Relaxed crystal structures

Ag3AuS2 (R-3m), relaxed in r2SCAN+rVV10:
{"group": "R-3m", "cell": {"a": 7.905, "c": 8.275}, "sites": [["Ag", "9d", 0.5, 0, 0.5], ["Au", "3b", 0, 0, 0.5], ["S", "6c", 0, 0, 0.2252]]}

Ag3AuS2 (R-3m), no spin, relaxed in r2SCAN+rVV10:
{"group": "R-3m", "cell": {"a": 7.914, "c": 9.251}, "sites": [["Ag", "9d", 0.5, 0, 0.5], ["Au", "3a", 0, 0, 0], ["S", "6c", 0, 0, 0.2582]]}

LiAgF2 (R-3m), relaxed in r2SCAN+rVV10:
{"group": "R-3m", "cell": {"a": 2.934, "c": 18.66}, "sites": [["Li", "3a", 0, 0, 0], ["Ag", "3b", 0, 0, 0.5], ["F", "6c", 0, 0, 0.3899]]}

Li2AgF3 (P-3m1), relaxed in r2SCAN+rVV10:
{"group": "P-3m1", "cell": {"a": 2.894, "c": 8.064}, "sites": [["Li", "2d", "1/3", "2/3", 0.359], ["Ag", "1a", 0, 0, 0], ["F", "1b", 0, 0, 0.5], ["F", "2d", "1/3", "2/3", 0.7764]]}
